Relaxed structures: TlLiCd3O4

In TlLiCd3O4, every Cd atom was replaced by Mg, Ca or Zn. Each began in the structure of TlLiCd3O4, and the atoms and the lattice relaxed within its symmetry.

TlLiCd3O4 (Cm), relaxed in r2SCAN:
{"group": "Cm", "cell": {"a": 11.992, "b": 3.641, "c": 8.602, "beta": 133.28}, "sites": [["Cd", "2a", 0.1123, 0.5, 0.7751], ["Cd", "2a", 0.2268, 0, 0.5694], ["Cd", "2a", 0.3669, 0, 0.2087], ["Li", "2a", 0.2917, 0.5, 0.3891], ["O", "2a", 0.1053, 0.5, 0.3598], ["O", "2a", 0.2266, 0.5, 0.1143], ["O", "2a", 0.2449, 0, 0.834], ["O", "2a", 0.3724, 0, 0.4986], ["Tl", "2a", 0.0185, 0, 0.0418]]}

TlLiMg3O4 (Cm), relaxed in r2SCAN:
{"group": "Cm", "cell": {"a": 11.325, "b": 3.465, "c": 7.96, "beta": 133.38}, "sites": [["Li", "2a", 0.3152, 0.5, 0.2074], ["Mg", "2a", 0.1213, 0.5, 0.4745], ["Mg", "2a", 0.1974, 0, 0.8565], ["Mg", "2a", 0.3572, 0, 0.5531], ["O", "2a", 0.0928, 0.5, 0.7946], ["O", "2a", 0.2215, 0, 0.6345], ["O", "2a", 0.2578, 0.5, 0.3869], ["O", "2a", 0.3901, 0, 0.1936], ["Tl", "2a", 0.0122, 0, 0.0391]]}

TlLiMg3O4 (Cm), relaxed in PBEsol:
{"group": "Cm", "cell": {"a": 11.323, "b": 3.467, "c": 7.936, "beta": 133.38}, "sites": [["Li", "2a", 0.3133, 0.5, 0.2049], ["Mg", "2a", 0.1216, 0.5, 0.4738], ["Mg", "2a", 0.1983, 0, 0.858], ["Mg", "2a", 0.3577, 0, 0.5515], ["O", "2a", 0.0937, 0.5, 0.7982], ["O", "2a", 0.2231, 0, 0.6359], ["O", "2a", 0.2566, 0.5, 0.3845], ["O", "2a", 0.3897, 0, 0.1959], ["Tl", "2a", 0.0114, 0, 0.0374]]}

TlLiCa3O4 (Cm), unstable to distortion according to a learned potential, relaxed in PBEsol:
{"group": "Cm", "cell": {"a": 12.273, "b": 3.792, "c": 8.616, "beta": 134.25}, "sites": [["Ca", "2a", 0.1409, 0.5, 0.8083], ["Ca", "2a", 0.2618, 0.5, 0.4169], ["Ca", "2a", 0.3875, 0, 0.2465], ["Li", "2a", 0.2134, 0, 0.6193], ["O", "2a", 0.1417, 0.5, 0.5286], ["O", "2a", 0.2643, 0.5, 0.1634], ["O", "2a", 0.2887, 0, 0.9038], ["O", "2a", 0.3846, 0, 0.5869], ["Tl", "2a", 0.4519, 0.5, 0.9354]]}

TlLiZn3O4 (Cm), relaxed in PBEsol:
{"group": "Cm", "cell": {"a": 11.054, "b": 3.417, "c": 8.014, "beta": 133.0}, "sites": [["Li", "2a", 0.2004, 0, 0.5958], ["O", "2a", 0.1112, 0.5, 0.4651], ["O", "2a", 0.2386, 0, 0.8713], ["O", "2a", 0.2805, 0.5, 0.2133], ["O", "2a", 0.4018, 0, 0.6409], ["Tl", "2a", 0.0129, 0, 0.0021], ["Zn", "2a", 0.1219, 0.5, 0.7498], ["Zn", "2a", 0.2934, 0.5, 0.4637], ["Zn", "2a", 0.3739, 0, 0.2072]]}

TlLiZn3O4 (Cm), held on the lattice of TlLiCd3O4, relaxed in r2SCAN:
{"group": "Cm", "cell": {"a": 11.991, "b": 3.641, "c": 8.601, "beta": 133.27}, "sites": [["Li", "2a", 0.3102, 0.5, 0.4389], ["O", "2a", 0.1052, 0.5, 0.3872], ["O", "2a", 0.1974, 0, 0.7818], ["O", "2a", 0.2903, 0.5, 0.1304], ["O", "2a", 0.3998, 0, 0.6325], ["Tl", "2a", 0.4793, 0.5, 0.9254], ["Zn", "2a", 0.1273, 0.5, 0.7974], ["Zn", "2a", 0.1798, 0, 0.5313], ["Zn", "2a", 0.3763, 0, 0.166]]}

TlLiZn3O4 (Cm), held on the lattice of TlLiCd3O4, relaxed in PBEsol:
{"group": "Cm", "cell": {"a": 11.908, "b": 3.62, "c": 8.594, "beta": 133.31}, "sites": [["Li", "2a", 0.3083, 0.5, 0.4321], ["O", "2a", 0.1056, 0.5, 0.3878], ["O", "2a", 0.2017, 0, 0.7875], ["O", "2a", 0.2886, 0.5, 0.1326], ["O", "2a", 0.3996, 0, 0.6306], ["Tl", "2a", 0.4767, 0.5, 0.9217], ["Zn", "2a", 0.1275, 0.5, 0.8007], ["Zn", "2a", 0.1814, 0, 0.5337], ["Zn", "2a", 0.3761, 0, 0.164]]}
